Relaxed crystal structures

BeS (P63mc), relaxed in HSE06:
{"group": "P6_3mc", "cell": {"a": 3.425, "c": 5.638}, "sites": [["Be", "2b", "1/3", "2/3", 0], ["S", "2b", "1/3", "2/3", 0.3743]]}

BeS2 (Pa-3), relaxed in HSE06:
{"group": "Pa-3", "cell": {"a": 5.513}, "sites": [["Be", "4a", 0, 0, 0], ["S", "8c", 0.3924, 0.3924, 0.3924]]}

BeS3 (I-43m), relaxed in HSE06:
{"group": "I-43m", "cell": {"a": 9.949}, "sites": [["Be", "12d", 0.25, 0.5, 0], ["S", "24g", 0.1251, 0.1251, 0.3856], ["S", "12e", 0.2757, 0, 0]]}

BeS (P63/mmc), relaxed in HSE06:
{"group": "P6_3/mmc", "cell": {"a": 3.284, "c": 5.224}, "sites": [["Be", "2a", 0, 0, 0], ["S", "2c", "1/3", "2/3", 0.25]]}

Be2GeS4 (I-4), relaxed in HSE06:
{"group": "I-4", "cell": {"a": 4.947, "c": 9.97}, "sites": [["Be", "2b", 0, 0, 0.5], ["Be", "2c", 0, 0.5, 0.25], ["Ge", "2d", 0, 0.5, 0.75], ["S", "8g", 0.2565, 0.2378, 0.6201]]}
